Relaxed point defects in Ag2InBSe4 (I-4)

Each is one defect in a periodic cell, named by the atoms that it adds and removes. Nearby atoms may have rearranged, and its site needn't be the most stable one. Unless it was free, the lattice is the bulk crystal's, which may come from another functional.

One interstitial Na atom (Ag12B6In6NaSe24, charge +1), loosely relaxed in r2SCAN:
49
Lattice="-8.8931 2.9644 -5.3455 -2.9644 8.8931 5.3455 2.9644 8.8931 -5.3455" pbc="T T T"
B -3.019 11.712 -7.995
Ag -6.021 8.838 -7.896
Se -4.245 13.004 -6.925
Se -7.656 16.615 -6.853
Se -1.763 10.568 -6.825
Se -7.626 10.707 -6.828
Ag -8.742 8.742 -5.501
Ag -8.809 14.709 -5.403
In -5.968 5.962 -5.348
Ag -2.978 8.867 -5.171
In -5.908 11.85 -5.247
Ag -3.171 14.413 -5.039
Se -0.943 7.765 -3.964
Se -4.816 3.989 -3.935
Se -1.033 13.573 -3.917
Na -2.391 5.461 -3.844
Se -7.084 7.723 -3.761
Se 1.448 10.179 -3.844
Se -7.085 13.633 -3.756
Se -7.202 19.356 -3.751
Se -4.646 10.18 -3.677
Se -4.659 16.068 -3.75
Ag -9.01 11.974 -2.81
Ag -8.887 6.085 -2.688
B 0.174 8.975 -2.735
Ag -2.942 12.101 -2.735
B -5.963 9.047 -2.555
B -5.889 14.871 -2.579
Ag -4.707 5.772 -2.139
Se -1.125 16.138 -1.765
Se -1.209 4.179 -1.658
Se -1.17 10.179 -1.71
Se -7.311 10.276 -1.592
Se -10.62 13.613 -1.524
Se -4.647 13.688 -1.387
Se -7.118 16.06 -1.416
Se -4.976 7.968 -1.087
In -2.846 2.879 -0.087
In -2.73 8.885 -0.106
Ag -5.786 11.689 -0.061
In -2.631 14.902 -0.099
In -8.843 8.881 0.006
Ag -11.755 11.733 -0.034
Se -1.564 7.101 1.369
Se -4.017 10.592 1.452
Se -1.62 13.06 1.481
Ag -5.933 9.068 2.527
B -2.822 5.982 2.58
B -2.899 11.87 2.642

One interstitial Na atom (Ag12B6In6NaSe24, charge -1), loosely relaxed in r2SCAN:
49
Lattice="-8.8931 2.9644 -5.3455 -2.9644 8.8931 5.3455 2.9644 8.8931 -5.3455" pbc="T T T"
Se -4.191 10.616 -9.154
Ag -5.876 13.702 -8.516
Ag -5.902 8.869 -8.091
B -2.999 11.83 -7.967
Se -7.673 10.56 -6.924
Se -4.182 13.093 -6.816
Se -1.745 10.918 -6.68
Se -7.954 16.854 -6.728
Ag -2.883 8.887 -5.455
In -5.973 11.82 -5.382
In -6.055 6.033 -5.298
Ag -8.885 8.959 -5.314
Se 0.81 9.847 -4.103
Se -4.88 15.886 -4.078
Se -4.85 4.186 -3.884
Se -4.632 10.176 -3.857
Se -1.109 13.679 -3.876
Se -1.436 7.448 -3.774
Se -7.266 13.5 -3.849
Se -7.135 7.767 -3.674
Ag -2.837 11.958 -2.891
B -6.031 14.763 -2.753
Ag -3.183 5.759 -2.66
B -0.11 8.689 -2.744
B -5.843 8.998 -2.675
Ag -8.934 11.835 -2.573
B -0.225 15.059 -2.647
Ag -4.086 17.633 -2.429
Se -1.166 4.317 -1.731
Se -4.694 13.605 -1.678
Se -1.497 16.356 -1.679
Se -1.25 10.031 -1.648
Se -10.637 13.741 -1.629
Se -4.658 7.76 -1.523
Se -7.082 10.201 -1.485
Se -7.192 15.999 -1.543
Na -1.981 1.655 -1.426
Ag 0.063 11.71 -0.203
In -8.904 8.967 -0.109
In -3.016 14.908 -0.097
Ag -5.774 5.966 -0.041
In -2.94 8.978 -0.02
Ag -11.781 11.837 -0.038
Ag -5.945 12.059 0.002
In -1.456 3.873 1.23
Se -4.088 10.835 1.339
Se -1.592 13.189 1.276
Se -1.799 7.287 1.578
B -2.878 12.101 2.473

One interstitial Na atom (Ag12B6In6NaSe24, atomic moments summing to 0.7 μB), loosely relaxed in r2SCAN:
49
Lattice="-8.8931 2.9644 -5.3455 -2.9644 8.8931 5.3455 2.9644 8.8931 -5.3455" pbc="T T T"
Ag -5.82 13.888 -8.566
Ag -5.856 8.959 -8.045
B -2.959 11.833 -7.965
Se -7.7 10.584 -6.889
Se -7.851 16.765 -6.851
Se -4.199 13.072 -6.848
Se -1.721 10.938 -6.644
Ag -2.902 8.905 -5.44
In -5.973 11.832 -5.368
In -5.954 5.988 -5.333
Se 0.872 9.922 -4.097
Se -4.809 15.864 -4.056
Se -4.683 10.132 -3.877
Se -7.25 13.523 -3.855
Se -4.769 4.197 -3.84
Se -1.374 7.531 -3.767
Se -1.167 13.67 -3.838
Se -7.091 19.502 -3.829
Se -7.165 7.679 -3.747
Ag -2.896 11.888 -2.826
B -5.996 14.756 -2.754
B -0.079 8.769 -2.69
B -5.913 8.958 -2.704
Ag -3.16 5.878 -2.624
Ag -8.968 11.882 -2.646
B -0.198 15.037 -2.633
Ag -4.173 17.653 -2.417
Se -1.236 4.276 -1.683
Se -1.23 10.088 -1.607
Se -7.159 10.169 -1.568
Se -4.697 13.582 -1.647
Se -10.651 13.727 -1.594
Se -7.152 16.007 -1.56
Se -1.442 16.307 -1.622
Na -1.957 1.515 -1.518
Se -4.698 7.775 -1.52
Ag -5.764 5.908 -0.114
In -8.884 8.904 -0.099
Ag 0.018 11.81 -0.121
Ag -6.023 11.961 -0.066
In -3.024 14.882 -0.067
Ag -0.046 5.95 0.036
In -2.956 8.992 -0.033
Ag -11.754 11.823 0.02
In -1.679 3.839 1.091
Se -4.055 10.893 1.3
Se -1.583 13.252 1.397
Se -1.822 7.28 1.549
B -2.854 12.085 2.522
